Relaxed structures: amorphous Si63B24Y13 oxynitride with 63% N

A learned potential made each cell by melting and quenching, and DFT then relaxed it at 0 K.

A cell of the glass, with its volume free (B10N37O21Si27Y5), relaxed in r2SCAN+rVV10:
100
Lattice="10.5182 0 0 0 10.5182 0 0 0 10.5182" pbc="T T T"
Y 3.314 5.628 0.215
N 5.863 5.404 0.295
Si 6.238 7.215 0.295
N 4.783 8.05 0.385
O 7.058 1.001 0.579
O 9.041 7.898 0.647
Si 5.676 1.815 0.903
N 8.365 4.011 1.018
N 0.196 2.594 1.128
Si 3.208 0.247 1.254
B 1.654 2.757 1.355
Si 1.487 8.437 1.449
O 2.385 1.607 1.489
O 2.274 3.976 1.46
O 4.757 0.641 1.573
Si 6.783 4.495 1.573
O 2.013 6.882 1.674
N 6.858 7.784 1.724
B 8.213 7.893 1.762
N 2.775 9.36 2.008
N 5.83 3.081 2.1
Si 9.564 3.456 2.154
O 0.27 9.1 2.383
Y 4.596 8.177 2.664
N 7.152 5.328 2.99
O 10.131 4.731 3.075
O 8.858 8.004 3.071
B 9.644 9.194 3.09
Y 1.874 5.298 3.225
O 8.918 2.429 3.277
O 4.426 5.909 3.303
O 9.105 10.323 3.678
N 6.591 1.09 3.808
Si 5.596 2.558 3.763
Si 5.819 5.381 3.992
O 4.233 10.158 4.048
Si 8.296 1.175 4.086
O 1.483 0.748 4.265
N 3.992 2.144 4.364
Y 8.739 6.129 4.402
O 6.193 8.787 4.39
Si 3.103 0.68 4.615
N 1.957 3.541 4.639
Si 5.779 10.36 4.616
N 5.873 3.897 4.902
B 3.255 3.212 5.045
N 1.95 6.613 4.962
O 6.336 6.427 5.183
B 0.829 7.18 5.289
N 10.162 7.7 5.678
N 8.315 1.579 5.821
Si 5.757 7.843 5.756
Si 1.006 0.661 5.876
Si 1.074 3.673 6.023
N 4.109 8.011 6.03
N 5.877 0.203 6.233
N 0.244 2.206 6.236
B 9.361 2.494 6.213
O 3.698 3.82 6.249
N 2.668 0.165 6.251
O 8.981 3.854 6.383
O 10.4 10.202 6.456
Si 5.322 3.972 6.595
Si 6.994 1.309 6.898
O 8.407 6.217 7.047
N 6.846 8.368 6.966
Si 10.498 8.68 7.044
Si 3.239 9.181 6.955
N 1.038 4.882 7.08
Y 3.003 6.123 7.158
N 5.973 2.609 7.423
Si 6.04 9.735 7.642
Si 8.854 4.804 7.73
N 5.22 5.244 7.743
N 1.625 8.527 7.666
Si 7.937 7.548 7.965
N 4.495 9.413 8.211
N 7.163 0.337 8.375
N 9.394 8.374 8.379
B 0.891 4.724 8.523
B 5.534 2.501 8.738
N 7.612 4.364 8.817
N 10.038 4.655 8.983
Si 6.318 5.407 9.055
B 1.736 8.078 9.098
O 2.057 4.854 9.201
N 1.207 1.376 9.275
N 6.992 7.028 9.275
N 2.959 7.377 9.271
B 2.19 0.573 9.536
N 8.991 2.18 9.499
Si 3.928 8.763 9.678
Si 8.028 0.797 9.807
Si 8.808 3.808 9.908
N 5.133 2.468 9.961
Si 9.791 8.823 10.047
N 3.136 10.309 10.103
Si 10.368 1.468 10.255
N 0.926 8.465 10.261
N 9.435 10.46 10.344

A cell of the glass, with its volume free (B10N36O22Si26Y6), relaxed in r2SCAN+rVV10:
100
Lattice="10.6808 0 0 0 10.6808 0 0 0 10.6808" pbc="T T T"
N 5.997 9.917 0.008
N 2.173 10.583 0.071
N 7.136 4.487 0.326
Si 10.638 7.716 0.288
B 0.443 3.067 0.386
Si 7.406 0.265 0.566
Si 5.051 0.623 0.583
Si 5.965 8.29 0.68
N 9.811 9.111 0.739
Si 8.442 3.61 0.831
Y 5.164 3.498 0.971
N 6.443 1.553 1.094
B 1.571 6.081 1.122
O 7.478 7.966 1.211
N 0.323 6.716 1.627
Si 2.424 10.382 1.731
N 0.596 3.069 1.797
O 4.104 0.117 1.873
N 2.752 6.112 1.862
N 4.895 8.074 1.927
Si 8.651 8.859 2.005
O 8.005 10.39 2.024
O 2.351 8.885 2.345
N 8.642 3.153 2.383
Si 3.335 7.518 2.505
N 1.796 0.885 2.756
B 1.045 2.075 2.788
Si 10.139 3.669 2.983
N 5.187 3.171 3.114
Si 10.51 6.946 3.308
B 5.288 8.164 3.29
N 9.438 8.282 3.368
Y 7.048 2.093 3.575
N 9.83 5.29 3.612
O 6.493 8.624 3.746
Y 3.808 1.043 3.917
N 0.379 2.669 4.057
N 4.194 7.67 4.078
O 2.998 3.161 4.304
N 5.999 0.232 4.574
Si 4.573 3.744 4.598
B 6.684 9.659 4.63
Si 8.594 5.192 4.728
N 0.693 7.225 4.79
O 8.018 3.719 5.007
Si 1.547 3.252 5.103
N 4.77 5.219 5.375
Y 10.259 9.128 5.494
N 7.84 6.271 5.649
Si 4.513 6.881 5.565
N 5.373 2.6 5.705
N 7.69 9.342 5.673
N 1.587 4.707 5.991
Si 1.471 6.406 6.022
Si 5.456 0.945 6.117
O 1.111 10.528 6.177
N 3.845 0.311 6.325
O 3.004 7.205 6.335
Si 7.358 7.719 6.348
N 1.89 2.449 6.581
Y 6.513 4.333 6.632
N 5.655 7.703 6.616
Si 2.263 0.784 6.831
B 7.636 10.343 6.78
B 2.055 3.797 7.084
O 8.923 10.643 7.192
N 6.446 0.225 7.308
O 8.543 7.916 7.6
N 1.181 6.881 7.669
B 2.528 7.483 7.844
Y 4.82 9.409 7.925
O 9.969 2.066 8.19
O 2.693 4.208 8.213
O 10.597 4.646 8.243
O 2.571 8.933 8.234
N 7.991 3.971 8.371
O 2.264 0.68 8.504
Si 9.526 0.573 8.585
O 3.54 6.852 8.609
O 5.674 5.119 8.708
Si 9.543 3.524 8.769
B 8.686 7.21 8.796
Si 0.433 6.04 8.952
O 7.556 6.586 9.189
N 10.638 10.115 9.191
Si 7.212 5.014 9.409
Si 4.577 6.074 9.48
Si 1.577 9.594 9.455
N 9.863 6.988 9.597
Si 2.374 4.296 9.805
Si 2.6 1.386 9.987
N 8.66 0.322 10.09
O 5.378 7.25 10.232
N 4.206 1.726 10.315
N 1.666 2.805 10.251
O 3.876 4.832 10.34
N 1.371 5.535 10.339
O 1.376 8.196 10.298
B 9.729 10.02 10.346
N 9.796 3.392 10.499

A cell of the glass, with its volume free (B10N37O21Si27Y5), relaxed in r2SCAN+rVV10:
100
Lattice="10.4686 0 0 0 10.4686 0 0 0 10.4686" pbc="T T T"
N 0.012 1.81 0.044
N 7.728 2.847 0.369
B 7.528 1.522 0.618
N 7.361 0.269 0.832
N 2.564 5.423 0.82
O 1.531 7.775 0.757
Si 1.268 1.183 1.005
Si 5.509 7.158 1.018
N 4.096 0.457 1.308
N 2.481 2.45 1.405
O 6.638 8.27 1.364
N 8.754 5.668 1.63
O 4.057 7.651 1.591
B 3.742 1.819 1.725
N 6.138 5.706 1.654
Si 2.599 6.949 1.677
Si 2.302 4.102 1.899
Si 7.168 9.632 2.05
B 7.442 5.914 2.254
O 0.705 4.264 2.443
N 0.886 0.485 2.54
N 4.697 2.148 2.781
Si 4.558 0.267 2.936
Si 9.862 5.229 2.874
O 9.004 1.412 2.981
N 3.421 4.277 3.203
N 2.198 6.68 3.333
N 8.379 9.351 3.28
N 6.064 10.119 3.297
B 4.6 3.443 3.447
B 1.743 10.101 3.431
Si 9.82 10.339 3.43
N 7.451 6.235 3.669
N 10.166 6.594 3.836
Y 7.12 1.885 3.915
Y 0.26 2.418 3.946
O 9.144 4.125 3.941
N 0.822 9.117 3.935
N 3.143 10.449 3.907
N 5.738 3.878 4.239
Si 3.2 5.616 4.259
Si 6.054 5.562 4.374
N 4.61 6.489 4.356
Si 1.085 7.482 4.382
Si 8.746 6.774 4.702
Si 7.161 9.245 4.683
O 10.1 0.559 4.949
O 2.415 2.415 4.905
Si 3.277 1.012 5.299
O 5.774 8.563 5.319
O 7.1 0.201 5.565
N 8.26 8.129 5.627
Si 9.227 4.159 5.741
Si 5.029 7.229 5.839
N 4.812 1.407 5.869
N 0.333 3.642 5.874
N 8.103 2.881 6.041
N 2.806 5.097 5.957
Si 1.956 3.585 6.113
N 6.237 5.956 6.119
N 1.372 7.46 6.076
N 8.836 5.766 6.169
O 2.26 0.304 6.442
Y 0.034 9.515 6.478
Y 5.876 3.525 6.574
Si 5.918 0.448 6.752
Si 7.598 6.866 6.764
Si 2.473 6.604 7.058
N 4.032 7.432 7.207
O 8.914 0.181 7.307
Si 8.385 1.687 7.315
B 1.86 1.223 7.403
N 2.431 2.556 7.41
O 6.724 1.583 7.694
O 5.45 9.718 7.664
N 6.884 7.601 8.108
N 0.88 0.723 8.321
N 9.37 2.398 8.526
O 4.867 3.657 8.512
Si 5.078 8.248 8.458
Si 3.458 2.863 8.714
N 2.014 6.3 8.849
O 0.947 8.828 8.8
B 10.451 1.604 9.057
B 6.731 6.691 9.18
B 1.243 10.098 9.229
O 3.839 1.415 9.352
O 2.588 3.947 9.515
N 7.602 5.591 9.515
O 4.085 9.14 9.534
Si 1.014 7.434 9.709
B 2.404 5.257 9.828
N 5.408 6.942 9.776
O 9.929 7.011 9.874
Si 9.272 2.99 10.129
Si 3.594 0.016 10.231
O 9.979 4.442 10.191
Y 6.029 4.326 10.388
Si 9.027 5.753 10.384
N 1.895 10.417 10.444

A cell of the glass, with its volume free (B10N36O22Si26Y6), relaxed in r2SCAN+rVV10:
100
Lattice="10.5275 0 0 0 10.5275 0 0 0 10.5275" pbc="T T T"
N 9.065 7.126 0.024
N 3.579 2.522 0.504
Si 10.332 6.076 0.486
N 2.494 9.044 0.473
Si 1.403 10.336 0.543
Si 9.349 0.624 0.598
O 10.077 2.058 0.593
O 7.62 4.218 0.627
Si 6.475 5.365 0.673
N 6.607 8.686 0.753
O 10.414 9.941 0.945
B 3.818 3.763 1.018
N 4.903 4.844 1.019
O 1.064 6.845 1.189
Si 7.889 7.613 1.194
N 5.077 0.493 1.318
Si 6.476 10.2 1.607
N 8.125 0.297 1.67
B 8.522 4.187 1.723
N 9.781 4.97 1.662
Si 2.143 7.941 1.717
O 1.819 0.625 1.958
O 7.122 6.32 1.961
Y 0.749 3.344 2.121
N 2.934 4.105 2.2
Si 3.963 5.431 2.314
N 3.48 7.075 2.344
O 8.713 8.239 2.479
Y 3.749 1.739 2.728
N 8.212 3.67 3.002
Si 8.587 9.814 3.034
N 1.687 8.911 3.131
B 1.826 10.363 3.219
N 6.785 9.951 3.379
Y 8.844 5.979 3.735
N 4.799 5.697 3.871
Si 3.98 7.233 3.968
O 0.777 3.941 4.176
N 2.226 0.664 4.264
B 8.358 3.142 4.266
N 5.228 1.871 4.421
O 4.913 8.413 4.441
N 9.538 10.046 4.372
Si 6.624 0.92 4.526
N 10.472 7.043 4.617
Si 1.254 8.022 4.57
Si 6.445 8.843 4.718
N 8.077 1.797 4.784
B 5.078 4.95 4.93
O 7.508 7.653 4.947
O 2.684 7.133 4.95
O 8.981 4.039 5.295
Si 9.35 0.781 5.49
Si 0.045 3.6 5.55
N 6.559 10.209 5.736
Si 1.865 1.28 5.768
N 0.167 1.883 5.819
Si 4.649 2.54 5.876
N 5.22 4.215 6.014
O 1.269 8.872 6.034
N 2.91 2.666 6.066
Y 9.412 8.28 6.203
N 9.235 0.055 7.052
N 0.625 4.175 7.142
Si 5.691 10.523 7.13
N 2.015 0.36 7.239
N 5.385 1.698 7.176
Y 2.371 6.709 7.201
B 1.927 9.469 7.198
N 4.923 6.753 7.28
O 4.865 9.171 7.25
Si 2.338 3.538 7.479
Si 4.956 5.116 7.588
O 0.142 6.818 7.553
N 3.347 4.75 7.971
B 4.925 7.954 7.976
Si 10.27 5.374 8.127
N 8.074 2.853 8.187
N 8.1 8.315 8.207
N 2.41 8.634 8.226
Y 10.228 1.806 8.349
B 7.667 4.222 8.254
N 8.532 5.402 8.264
Si 8.31 9.953 8.316
O 6.818 0.221 8.369
Si 6.587 2.065 8.392
O 6.229 4.379 8.365
B 2.374 0.939 8.648
O 2.008 2.386 8.585
Si 8.073 6.892 9.114
N 3.667 0.404 9.288
N 4.798 8.255 9.448
Si 3.385 9.223 9.51
O 8.937 0.29 9.575
O 1.251 0.503 9.611
O 0.353 5.261 9.666
O 5.936 2.062 9.849
N 6.581 6.602 9.982
B 5.89 7.911 10.266
Si 4.58 1.336 10.43

A cell of the glass, with its volume free (B10N37O21Si27Y5), relaxed in r2SCAN+rVV10:
100
Lattice="11.0479 0 0 0 11.0479 0 0 0 11.0479" pbc="T T T"
B 4.241 8.562 0.055
N 3.189 7.481 0.175
N 8.205 0.83 0.32
N 8.463 3.301 0.492
O 5.441 8.127 0.539
Si 4.89 2.893 0.749
O 10.86 4.73 0.694
Y 9.963 7.241 0.924
N 10.042 9.66 0.935
O 6.705 5.3 1.004
Si 6.864 8.784 0.964
Si 0.688 9.62 1.005
N 5.38 1.431 1.317
Si 9.646 4.013 1.484
Si 6.925 0.803 1.55
N 7.866 7.683 1.721
N 0.908 7.999 1.667
O 1.679 10.71 1.679
Si 2.489 7.512 1.829
N 1.63 2.537 1.911
Y 3.801 10.868 1.855
N 6.513 10.185 1.983
N 4.168 3.811 2.142
Si 7.401 6.159 2.16
B 3.785 5.112 2.286
N 10.212 2.605 2.382
N 8.929 5.293 2.448
N 3.155 6.193 2.649
B 0.524 2.271 2.776
N 7.661 1.368 3.008
Si 2.844 2.989 3.009
O 3.021 8.76 3.073
B 6.542 9.705 3.353
O 6.465 6.085 3.482
Si 9.041 2.209 3.58
O 3.337 1.499 3.702
O 5.748 8.65 3.653
B 8.961 5.021 3.866
B 7.933 0.413 4.03
N 2.109 3.961 4.218
N 0.696 1.932 4.251
O 7.291 10.321 4.341
N 8.823 3.654 4.41
Si 6.044 7.282 4.527
Si 2.321 9.028 4.541
O 9.129 0.86 4.672
Si 2.133 1.113 4.829
B 0.97 3.343 4.751
N 1.736 10.524 4.906
N 9.34 5.874 4.986
Y 3.083 5.734 5.305
O 4.782 6.89 5.354
O 7.305 7.634 5.43
O 9.714 8.634 5.376
O 0.139 3.893 5.724
Si 9.642 4.352 5.73
Si 8.839 7.342 5.765
N 2.138 7.935 5.755
Y 10.568 10.479 5.819
O 4.24 3.982 5.913
N 2.595 1.64 6.438
Si 3.319 3.173 6.898
N 8.794 4.124 7.198
O 2.134 4.418 7.329
Si 1.956 8.451 7.4
N 8.872 7.005 7.462
B 8.645 2.825 7.585
Si 1.961 0.581 7.709
N 0.268 0.694 7.681
N 0.237 8.745 7.724
N 8.664 1.58 7.895
N 2.61 9.968 7.98
Si 10.355 7.366 8.175
Si 8.945 5.449 8.3
Si 1.42 5.494 8.33
N 10.817 5.707 8.251
N 4.032 2.897 8.413
N 2.329 7.02 8.373
Si 10.001 0.959 8.721
N 2.525 1.022 9.333
Si 10.938 9.399 9.347
N 9.643 10.485 9.377
B 3.397 2.131 9.473
O 4.365 5.591 9.522
Si 4.559 3.986 9.623
N 8.16 5.347 9.708
Si 2.674 10.316 9.735
O 10.257 7.887 9.77
O 1.895 5.176 9.931
Si 3.021 6.475 9.889
O 10.12 1.965 10.164
N 1.196 9.709 10.34
N 5.911 3.554 10.522
N 3.512 2.949 10.707
O 7.617 9.377 10.713
Si 7.355 4.43 10.811
N 3.941 9.912 10.781
Y 1.124 3.14 10.94
Si 8.918 10.344 10.93
B 8.895 2.02 11.011

A cell of the glass, with its volume free (B10N36O22Si26Y6), relaxed in r2SCAN+rVV10:
100
Lattice="10.5709 0 0 0 10.5709 0 0 0 10.5709" pbc="T T T"
N 2.128 5.933 0.026
O 8.382 7.485 0.176
Si 9.93 6.957 0.33
Si 8.55 4.281 0.403
N 9.939 5.268 0.473
Y 5.468 3.311 0.57
O 1.626 9.755 0.595
Si 3.11 10.415 0.571
O 5.742 7.455 0.669
O 9.479 10.064 0.742
O 3.053 1.43 1.083
N 1.601 3.772 1.193
Si 1.567 2.127 1.327
O 4.128 9.58 1.412
Y 6.236 9.707 1.405
O 6.762 1.518 1.545
Si 2.541 5.208 1.574
N 10.54 7.816 1.685
N 4.167 4.798 1.773
N 7.751 3.754 1.851
B 7.8 2.246 2.004
Si 9.635 9.209 2.109
O 8.141 8.6 2.508
O 8.909 1.709 2.617
N 1.858 6.064 2.911
O 7.031 6.219 2.924
N 1.215 1.726 2.967
Si 0.533 7.088 3.139
B 4.374 4.375 3.153
Si 6.967 4.555 3.255
N 10.328 10.157 3.334
Si 10.193 1.291 3.512
N 5.577 3.636 3.491
Si 8.083 7.302 3.602
O 5.803 10.076 3.608
N 9.584 6.498 3.818
B 2.195 1.25 3.965
O 0.087 4.085 4.104
B 0.924 9.676 4.053
N 3.369 4.632 4.218
B 2.3 5.604 4.221
N 0.997 8.293 4.266
O 3.3 2.006 4.436
N 1.976 10.557 4.6
N 7.852 4.562 4.708
Si 9.48 5.06 4.691
Si 6.068 9.015 4.774
N 7.598 8.201 4.959
Y 5.608 1.61 5.14
N 10.065 1.793 5.147
O 4.95 7.868 5.092
Si 3.179 3.436 5.399
N 1.656 6.033 5.439
Si 0.253 3.255 5.541
Si 1.365 7.651 5.801
N 6.471 10.107 6.129
Si 2.708 10.156 6.152
N 7.533 2.251 6.294
N 1.749 3.288 6.303
Si 7.836 3.93 6.333
Si 7.97 9.196 6.34
Si 8.965 1.41 6.435
N 9.643 4.39 6.387
N 2.754 8.488 6.389
N 9.265 10.25 6.482
N 4.188 0.28 6.641
N 4.428 3.268 6.577
Si 4.204 7.605 6.57
B 5.27 9.927 6.953
N 0.306 7.685 7.125
O 1.575 0.3 7.162
N 4.062 6.103 7.315
Si 4.934 4.624 7.51
N 6.757 4.69 7.481
Y 0.952 5.418 7.474
Si 10.56 0.016 7.598
O 7.719 8.379 7.723
N 5.197 8.609 7.65
N 9.931 1.589 7.929
B 6.448 7.968 8.031
Y 3.088 2.035 8.11
B 0.134 8.159 8.443
B 6.936 5.424 8.706
N 6.437 6.777 8.843
N 0.083 9.556 8.923
N 0.81 3.777 9.063
O 4.568 4.443 9.156
Si 10.316 2.481 9.333
O 4.962 1.899 9.421
O 0.002 7.163 9.411
O 3.606 0.024 9.56
B 4.988 0.538 9.61
Y 4.075 6.597 9.714
O 6.014 10.338 9.911
O 8.929 2.963 10.094
N 7.233 5.052 10.151
Si 0.281 10.337 10.442
N 0.592 1.461 10.494
Si 0.946 4.678 10.487
Si 6.968 6.782 10.479
